Relaxed structures from a DFT study of Si2H6 adsorbed on Si-terminated CoSi2(111) precovered with 5.4 SiCl per nm²

They can include metastable forms and reference structures, such as a clean host or a free molecule. Learned potentials proposed many of the starting structures, and made any amorphous part.

A slab (Cl6Co36H6Si80), relaxed in rev-vdW-DF2 with the first 54 atoms held:
128
Lattice="11.3475 0 0 -5.6737 9.8272 0 0 0 30" pbc="T T F"
Si 0 2.184 6
Si 3.783 2.184 6
Si 7.565 2.184 6
Si -1.891 5.46 6
Si 1.891 5.46 6
Si 5.674 5.46 6
Si -3.782 8.735 6
Si 0 8.735 6
Si 3.783 8.735 6
Co 1.891 1.092 6.772
Co 5.674 1.092 6.772
Co 9.456 1.092 6.772
Co 0 4.368 6.772
Co 3.783 4.368 6.772
Co 7.565 4.368 6.772
Co -1.891 7.643 6.772
Co 1.891 7.643 6.772
Co 5.674 7.643 6.772
Si 0 0 7.544
Si 3.783 0 7.544
Si 7.565 0 7.544
Si -1.891 3.276 7.544
Si 1.891 3.276 7.544
Si 5.674 3.276 7.544
Si -3.783 6.552 7.544
Si 0 6.552 7.544
Si 3.783 6.552 7.544
Si 1.891 1.092 9.088
Si 5.674 1.092 9.088
Si 9.456 1.092 9.088
Si 0 4.368 9.088
Si 3.783 4.368 9.088
Si 7.565 4.368 9.088
Si -1.891 7.643 9.088
Si 1.891 7.643 9.088
Si 5.674 7.643 9.088
Co 0 0 9.861
Co 3.783 0 9.861
Co 7.565 0 9.861
Co -1.891 3.276 9.861
Co 1.891 3.276 9.861
Co 5.674 3.276 9.861
Co -3.783 6.552 9.861
Co 0 6.552 9.861
Co 3.783 6.552 9.861
Si 0 2.184 10.633
Si 3.783 2.184 10.633
Si 7.565 2.184 10.633
Si -1.891 5.46 10.633
Si 1.891 5.46 10.633
Si 5.674 5.46 10.633
Si -3.782 8.735 10.633
Si 0 8.735 10.633
Si 3.783 8.735 10.633
Si -1.883 3.28 12.182
Si 1.893 3.277 12.174
Si 5.671 3.278 12.182
Si 0.002 6.549 12.171
Si 3.784 6.549 12.174
Si -3.78 6.557 12.18
Si -5.669 9.825 12.178
Si -1.895 9.822 12.18
Si 1.893 9.818 12.183
Co 3.779 2.183 12.946
Co 7.568 2.182 12.92
Co 5.674 5.463 12.949
Co 0.009 2.187 12.951
Co -1.885 5.465 12.954
Co 1.892 5.46 12.957
Co -3.78 8.733 12.977
Co -0.001 8.725 12.952
Co 3.786 8.725 12.952
Si 1.891 1.094 13.728
Si 5.675 1.093 13.701
Si 9.454 1.093 13.704
Si 0.001 4.371 13.724
Si 3.779 4.37 13.714
Si 7.565 4.365 13.707
Si -1.891 7.643 13.738
Si 1.89 7.641 13.723
Si 5.673 7.642 13.732
Si -0.029 2.197 15.229
Si 3.789 2.197 15.224
Si 7.556 2.188 15.204
Si -1.905 5.448 15.233
Si 5.669 5.448 15.228
Si 1.88 5.467 15.228
Si 0.003 8.751 15.23
Si 3.76 8.752 15.23
Si -3.792 8.742 15.255
Co 5.672 1.105 16.022
Co 9.435 1.103 16.028
Co 7.553 4.359 16.035
Co 1.881 1.112 16.112
Co -0.023 4.369 16.118
Co 3.782 4.369 16.102
Co -1.896 7.645 16.128
Co 5.658 7.643 16.122
Co 1.88 7.663 16.115
Si 3.857 0.059 16.728
Si 7.552 0.056 16.677
Si 11.253 0.056 16.727
Si 1.881 3.244 16.674
Si 5.702 3.256 16.676
Si 9.403 3.255 16.684
Si 7.555 6.455 16.737
Si -0.045 6.579 16.683
Si 3.808 6.578 16.679
Si 1.875 0.37 18.206
Si 0.633 4.745 18.217
Si 3.142 4.738 18.208
Si 1.884 6.915 18.219
Si -2.548 8.031 18.217
Si 6.301 8.026 18.215
H 6.79 1.476 19.553
H 9.187 1.556 19.928
H 7.659 4.965 19.91
Cl 1.87 1.229 20.076
Cl -0.122 4.305 20.082
Cl 3.932 4.277 20.051
Cl -1.772 7.65 20.085
Cl 5.539 7.628 20.086
Cl 1.893 7.809 20.074
Si 7.853 1.843 20.541
Si 7.659 4.106 21.134
H 7.692 0.983 21.753
H 6.383 4.328 21.879
H -2.558 4.519 22.019

A slab (Cl6Co36H6Si80), relaxed in rev-vdW-DF2 with the first 54 atoms held:
128
Lattice="11.3475 0 0 -5.6737 9.8272 0 0 0 30" pbc="T T F"
Si 0 2.184 6
Si 3.783 2.184 6
Si 7.565 2.184 6
Si -1.891 5.46 6
Si 1.891 5.46 6
Si 5.674 5.46 6
Si -3.782 8.735 6
Si 0 8.735 6
Si 3.783 8.735 6
Co 1.891 1.092 6.772
Co 5.674 1.092 6.772
Co 9.456 1.092 6.772
Co 0 4.368 6.772
Co 3.783 4.368 6.772
Co 7.565 4.368 6.772
Co -1.891 7.643 6.772
Co 1.891 7.643 6.772
Co 5.674 7.643 6.772
Si 0 0 7.544
Si 3.783 0 7.544
Si 7.565 0 7.544
Si -1.891 3.276 7.544
Si 1.891 3.276 7.544
Si 5.674 3.276 7.544
Si -3.783 6.552 7.544
Si 0 6.552 7.544
Si 3.783 6.552 7.544
Si 1.891 1.092 9.088
Si 5.674 1.092 9.088
Si 9.456 1.092 9.088
Si 0 4.368 9.088
Si 3.783 4.368 9.088
Si 7.565 4.368 9.088
Si -1.891 7.643 9.088
Si 1.891 7.643 9.088
Si 5.674 7.643 9.088
Co 0 0 9.861
Co 3.783 0 9.861
Co 7.565 0 9.861
Co -1.891 3.276 9.861
Co 1.891 3.276 9.861
Co 5.674 3.276 9.861
Co -3.783 6.552 9.861
Co 0 6.552 9.861
Co 3.783 6.552 9.861
Si 0 2.184 10.633
Si 3.783 2.184 10.633
Si 7.565 2.184 10.633
Si -1.891 5.46 10.633
Si 1.891 5.46 10.633
Si 5.674 5.46 10.633
Si -3.782 8.735 10.633
Si 0 8.735 10.633
Si 3.783 8.735 10.633
Si 3.784 0.005 12.18
Si 1.896 3.272 12.178
Si 5.67 3.271 12.18
Si 9.457 3.266 12.183
Si 0.008 6.555 12.182
Si 3.786 6.552 12.174
Si 7.562 6.554 12.182
Si -5.672 9.824 12.174
Si 1.893 9.825 12.171
Co -1.888 5.458 12.92
Co 1.901 5.462 12.949
Co 5.671 5.459 12.948
Co 0.003 2.173 12.951
Co 3.785 2.182 12.977
Co 7.563 2.174 12.953
Co -3.783 8.738 12.95
Co 0.006 8.741 12.953
Co 3.784 8.735 12.957
Si 1.89 1.09 13.732
Si 5.674 1.091 13.738
Si 9.454 1.09 13.723
Si -0.002 4.368 13.701
Si 3.783 4.37 13.728
Si 7.567 4.369 13.703
Si -1.892 7.641 13.707
Si 1.892 7.646 13.721
Si 5.67 7.646 13.717
Si -0.023 2.2 15.23
Si 7.567 2.199 15.231
Si -1.899 5.463 15.204
Si 1.865 5.472 15.226
Si 5.682 5.472 15.227
Si -3.788 8.723 15.23
Si -0.015 8.724 15.231
Si 3.772 8.742 15.228
Si 3.772 2.19 15.255
Co -0.019 4.378 16.023
Co 7.566 4.38 16.027
Co -1.903 7.634 16.035
Co 1.873 1.091 16.121
Co 5.667 1.093 16.128
Co 9.444 1.111 16.116
Co 3.774 4.387 16.113
Co 1.867 7.644 16.11
Co 5.673 7.645 16.11
Si 0.023 0.027 16.681
Si 7.518 0.026 16.681
Si -1.901 3.332 16.677
Si 1.797 3.332 16.727
Si 5.749 3.333 16.73
Si -3.753 6.532 16.68
Si -0.053 6.53 16.68
Si 3.77 6.519 16.674
Si -1.904 9.73 16.736
Si 9.44 0.363 18.219
Si 2.514 1.475 18.214
Si 5.013 1.476 18.218
Si 3.769 3.645 18.206
Si 2.512 8.015 18.212
Si 5.021 8.017 18.213
H -1.12 4.731 19.577
H 7.826 4.818 19.921
H -2.004 8.225 19.913
Cl 1.741 1.092 20.083
Cl 5.773 1.075 20.088
Cl 9.435 1.253 20.075
Cl 3.77 4.502 20.077
Cl 1.729 7.555 20.059
Cl 5.78 7.573 20.075
Si -2.195 5.104 20.55
Si -2.004 7.369 21.139
H -2.052 4.247 21.767
H -0.73 7.595 21.885
H -3.136 7.783 22.021

A slab (Cl6Co36H6Si80), relaxed in rev-vdW-DF2 with the first 54 atoms held:
128
Lattice="11.3475 0 0 -5.6737 9.8272 0 0 0 30" pbc="T T F"
Si 0 2.184 6
Si 3.783 2.184 6
Si 7.565 2.184 6
Si -1.891 5.46 6
Si 1.891 5.46 6
Si 5.674 5.46 6
Si -3.782 8.735 6
Si 0 8.735 6
Si 3.783 8.735 6
Co 1.891 1.092 6.772
Co 5.674 1.092 6.772
Co 9.456 1.092 6.772
Co 0 4.368 6.772
Co 3.783 4.368 6.772
Co 7.565 4.368 6.772
Co -1.891 7.643 6.772
Co 1.891 7.643 6.772
Co 5.674 7.643 6.772
Si 0 0 7.544
Si 3.783 0 7.544
Si 7.565 0 7.544
Si -1.891 3.276 7.544
Si 1.891 3.276 7.544
Si 5.674 3.276 7.544
Si -3.783 6.552 7.544
Si 0 6.552 7.544
Si 3.783 6.552 7.544
Si 1.891 1.092 9.088
Si 5.674 1.092 9.088
Si 9.456 1.092 9.088
Si 0 4.368 9.088
Si 3.783 4.368 9.088
Si 7.565 4.368 9.088
Si -1.891 7.643 9.088
Si 1.891 7.643 9.088
Si 5.674 7.643 9.088
Co 0 0 9.861
Co 3.783 0 9.861
Co 7.565 0 9.861
Co -1.891 3.276 9.861
Co 1.891 3.276 9.861
Co 5.674 3.276 9.861
Co -3.783 6.552 9.861
Co 0 6.552 9.861
Co 3.783 6.552 9.861
Si 0 2.184 10.633
Si 3.783 2.184 10.633
Si 7.565 2.184 10.633
Si -1.891 5.46 10.633
Si 1.891 5.46 10.633
Si 5.674 5.46 10.633
Si -3.782 8.735 10.633
Si 0 8.735 10.633
Si 3.783 8.735 10.633
Si 3.785 0.005 12.181
Si 1.896 3.273 12.178
Si 5.67 3.271 12.18
Si 9.458 3.266 12.183
Si -3.785 6.554 12.182
Si 0.008 6.555 12.182
Si 3.785 6.552 12.174
Si -5.672 9.824 12.174
Si 1.893 9.825 12.171
Co -1.888 5.458 12.92
Co 1.901 5.463 12.949
Co 5.671 5.459 12.947
Co 0.003 2.173 12.951
Co 3.785 2.182 12.977
Co 7.563 2.174 12.953
Co -3.782 8.739 12.95
Co 0.006 8.741 12.954
Co 3.783 8.735 12.957
Si 1.89 1.091 13.732
Si 5.674 1.091 13.738
Si 9.455 1.09 13.723
Si -0.002 4.369 13.702
Si 3.783 4.37 13.727
Si 7.567 4.369 13.702
Si -1.892 7.641 13.707
Si 1.892 7.646 13.722
Si 5.67 7.646 13.716
Si -0.023 2.2 15.23
Si 7.567 2.199 15.231
Si -1.9 5.463 15.204
Si 1.863 5.473 15.227
Si 5.682 5.472 15.225
Si -3.788 8.723 15.229
Si -0.014 8.724 15.233
Si 3.772 8.742 15.228
Si 3.772 2.191 15.255
Co -0.02 4.378 16.025
Co 7.565 4.38 16.025
Co -1.903 7.634 16.035
Co 1.874 1.091 16.122
Co 5.668 1.093 16.129
Co 9.444 1.111 16.115
Co 3.773 4.388 16.111
Co 1.868 7.645 16.114
Co 5.673 7.645 16.107
Si 0.024 0.027 16.681
Si 7.519 0.027 16.682
Si -1.902 3.331 16.677
Si 1.798 3.332 16.727
Si 5.749 3.334 16.729
Si -3.754 6.532 16.678
Si -0.053 6.53 16.681
Si 3.771 6.52 16.674
Si -1.903 9.73 16.738
Si 9.444 0.365 18.219
Si 2.516 1.476 18.215
Si 5.015 1.479 18.218
Si 3.768 3.647 18.205
Si 2.517 8.017 18.215
Si 5.026 8.016 18.211
H -0.772 4.814 19.723
H 8.149 4.839 19.789
H -1.912 8.28 19.919
Cl 1.745 1.094 20.084
Cl 5.786 1.094 20.087
Cl 9.444 1.265 20.071
Cl 3.767 4.506 20.076
Cl 1.741 7.562 20.067
Cl 5.804 7.564 20.064
Si -1.96 5.161 20.565
Si -1.917 7.433 21.15
H -1.936 4.31 21.794
H -0.697 7.739 21.954
H -3.113 7.784 21.974

A slab (Cl6Co36H6Si80), relaxed in rev-vdW-DF2 with the first 54 atoms held:
128
Lattice="11.3475 0 0 -5.6737 9.8272 0 0 0 30" pbc="T T F"
Si 0 2.184 6
Si 3.783 2.184 6
Si 7.565 2.184 6
Si -1.891 5.46 6
Si 1.891 5.46 6
Si 5.674 5.46 6
Si -3.782 8.735 6
Si 0 8.735 6
Si 3.783 8.735 6
Co 1.891 1.092 6.772
Co 5.674 1.092 6.772
Co 9.456 1.092 6.772
Co 0 4.368 6.772
Co 3.783 4.368 6.772
Co 7.565 4.368 6.772
Co -1.891 7.643 6.772
Co 1.891 7.643 6.772
Co 5.674 7.643 6.772
Si 0 0 7.544
Si 3.783 0 7.544
Si 7.565 0 7.544
Si -1.891 3.276 7.544
Si 1.891 3.276 7.544
Si 5.674 3.276 7.544
Si -3.783 6.552 7.544
Si 0 6.552 7.544
Si 3.783 6.552 7.544
Si 1.891 1.092 9.088
Si 5.674 1.092 9.088
Si 9.456 1.092 9.088
Si 0 4.368 9.088
Si 3.783 4.368 9.088
Si 7.565 4.368 9.088
Si -1.891 7.643 9.088
Si 1.891 7.643 9.088
Si 5.674 7.643 9.088
Co 0 0 9.861
Co 3.783 0 9.861
Co 7.565 0 9.861
Co -1.891 3.276 9.861
Co 1.891 3.276 9.861
Co 5.674 3.276 9.861
Co -3.783 6.552 9.861
Co 0 6.552 9.861
Co 3.783 6.552 9.861
Si 0 2.184 10.633
Si 3.783 2.184 10.633
Si 7.565 2.184 10.633
Si -1.891 5.46 10.633
Si 1.891 5.46 10.633
Si 5.674 5.46 10.633
Si -3.782 8.735 10.633
Si 0 8.735 10.633
Si 3.783 8.735 10.633
Si 3.785 0.005 12.181
Si 1.896 3.273 12.178
Si 5.67 3.271 12.18
Si 9.458 3.266 12.183
Si -3.785 6.554 12.182
Si 0.008 6.555 12.182
Si 3.784 6.552 12.174
Si -5.672 9.824 12.174
Si 1.893 9.825 12.171
Co -1.888 5.458 12.92
Co 5.67 5.459 12.946
Co -3.782 8.739 12.95
Co 0.004 2.174 12.952
Co 3.785 2.182 12.977
Co 7.563 2.174 12.953
Co 1.9 5.463 12.951
Co 0.006 8.74 12.954
Co 3.783 8.735 12.957
Si 1.89 1.091 13.732
Si 5.674 1.091 13.738
Si 9.455 1.09 13.723
Si -0.003 4.369 13.704
Si 3.782 4.37 13.728
Si 7.567 4.369 13.701
Si -1.891 7.641 13.707
Si 1.892 7.646 13.724
Si 5.67 7.646 13.714
Si -0.023 2.2 15.23
Si 7.567 2.199 15.23
Si -1.9 5.464 15.204
Si 1.862 5.473 15.229
Si 5.681 5.473 15.224
Si -3.787 8.724 15.229
Si -0.014 8.724 15.233
Si 3.771 8.743 15.228
Si 3.772 2.191 15.255
Co -0.021 4.379 16.028
Co 7.563 4.38 16.023
Co -1.903 7.634 16.035
Co 1.875 1.092 16.122
Co 5.669 1.094 16.128
Co 9.445 1.112 16.115
Co 3.772 4.388 16.112
Co 1.868 7.645 16.118
Co 5.673 7.645 16.103
Si 0.025 0.027 16.68
Si 7.52 0.028 16.683
Si -1.904 3.332 16.677
Si 1.797 3.332 16.728
Si 5.748 3.335 16.728
Si -3.754 6.532 16.676
Si -0.053 6.531 16.684
Si 3.772 6.52 16.675
Si -1.901 9.73 16.737
Si 9.448 0.365 18.219
Si 2.518 1.475 18.215
Si 5.017 1.48 18.217
Si 3.767 3.647 18.206
Si 2.523 8.02 18.218
Si 5.032 8.014 18.209
H -2.746 4.775 19.586
H -0.34 4.843 19.905
H -1.82 8.258 19.917
Cl 1.754 1.081 20.086
Cl 5.793 1.099 20.085
Cl 9.456 1.261 20.073
Cl 3.764 4.505 20.077
Cl 1.766 7.578 20.081
Cl 5.821 7.553 20.053
Si -1.657 5.137 20.549
Si -1.82 7.402 21.143
H -1.795 4.278 21.765
H -3.085 7.643 21.899
H -0.676 7.802 22.016

A slab (Cl6Co36H6Si80), relaxed in rev-vdW-DF2 with the first 54 atoms held:
128
Lattice="11.3475 0 0 -5.6737 9.8272 0 0 0 30" pbc="T T F"
Si 0 2.184 6
Si 3.783 2.184 6
Si 7.565 2.184 6
Si -1.891 5.46 6
Si 1.891 5.46 6
Si 5.674 5.46 6
Si -3.782 8.735 6
Si 0 8.735 6
Si 3.783 8.735 6
Co 1.891 1.092 6.772
Co 5.674 1.092 6.772
Co 9.456 1.092 6.772
Co 0 4.368 6.772
Co 3.783 4.368 6.772
Co 7.565 4.368 6.772
Co -1.891 7.643 6.772
Co 1.891 7.643 6.772
Co 5.674 7.643 6.772
Si 0 0 7.544
Si 3.783 0 7.544
Si 7.565 0 7.544
Si -1.891 3.276 7.544
Si 1.891 3.276 7.544
Si 5.674 3.276 7.544
Si -3.783 6.552 7.544
Si 0 6.552 7.544
Si 3.783 6.552 7.544
Si 1.891 1.092 9.088
Si 5.674 1.092 9.088
Si 9.456 1.092 9.088
Si 0 4.368 9.088
Si 3.783 4.368 9.088
Si 7.565 4.368 9.088
Si -1.891 7.643 9.088
Si 1.891 7.643 9.088
Si 5.674 7.643 9.088
Co 0 0 9.861
Co 3.783 0 9.861
Co 7.565 0 9.861
Co -1.891 3.276 9.861
Co 1.891 3.276 9.861
Co 5.674 3.276 9.861
Co -3.783 6.552 9.861
Co 0 6.552 9.861
Co 3.783 6.552 9.861
Si 0 2.184 10.633
Si 3.783 2.184 10.633
Si 7.565 2.184 10.633
Si -1.891 5.46 10.633
Si 1.891 5.46 10.633
Si 5.674 5.46 10.633
Si -3.782 8.735 10.633
Si 0 8.735 10.633
Si 3.783 8.735 10.633
Si 3.785 0.006 12.18
Si 1.896 3.274 12.179
Si 5.67 3.272 12.18
Si 9.458 3.267 12.182
Si 0.009 6.554 12.182
Si 3.784 6.552 12.174
Si 7.561 6.554 12.183
Si -5.673 9.826 12.174
Si 1.894 9.825 12.171
Co -1.888 5.458 12.92
Co 5.669 5.459 12.948
Co -3.784 8.741 12.949
Co 0.003 2.176 12.952
Co 3.785 2.183 12.977
Co 7.564 2.175 12.95
Co 1.9 5.462 12.953
Co 0.008 8.74 12.952
Co 3.783 8.734 12.957
Si 1.889 1.092 13.732
Si 5.675 1.091 13.734
Si 9.455 1.09 13.721
Si -0.003 4.37 13.708
Si 3.781 4.37 13.732
Si 7.566 4.369 13.701
Si -1.892 7.641 13.703
Si 1.892 7.646 13.725
Si 5.67 7.646 13.716
Si -0.023 2.204 15.231
Si 7.569 2.2 15.227
Si -1.901 5.465 15.204
Si 1.863 5.472 15.232
Si 5.679 5.472 15.227
Si -3.79 8.726 15.228
Si -0.013 8.722 15.23
Si 3.772 8.741 15.228
Si 3.773 2.19 15.255
Co -0.023 4.381 16.035
Co 7.563 4.38 16.023
Co -1.904 7.637 16.027
Co 1.873 1.096 16.122
Co 5.672 1.092 16.119
Co 9.445 1.113 16.11
Co 3.772 4.384 16.122
Co 1.869 7.643 16.118
Co 5.673 7.645 16.107
Si 0.024 0.029 16.679
Si 7.521 0.027 16.677
Si -1.906 3.332 16.68
Si 1.794 3.334 16.736
Si 5.751 3.331 16.728
Si -3.753 6.533 16.673
Si -0.056 6.535 16.684
Si 3.773 6.518 16.681
Si -1.901 9.733 16.729
Si 9.445 0.368 18.212
Si 2.521 1.469 18.215
Si 5.021 1.468 18.209
Si 3.775 3.637 18.214
Si 2.523 8.024 18.218
Si 5.032 8.02 18.214
H -2.891 5.183 19.54
H 0.556 4.168 19.905
H -1.616 7.212 19.932
Cl 1.796 1.01 20.086
Cl 5.764 1.034 20.079
Cl 9.441 1.276 20.06
Cl 3.832 4.498 20.083
Cl 1.769 7.589 20.084
Cl 5.815 7.576 20.066
Si -2.042 5.911 20.535
Si -0.188 4.599 21.128
H -2.871 6.198 21.746
H -0.642 3.384 21.869
H 0.738 5.362 22.018
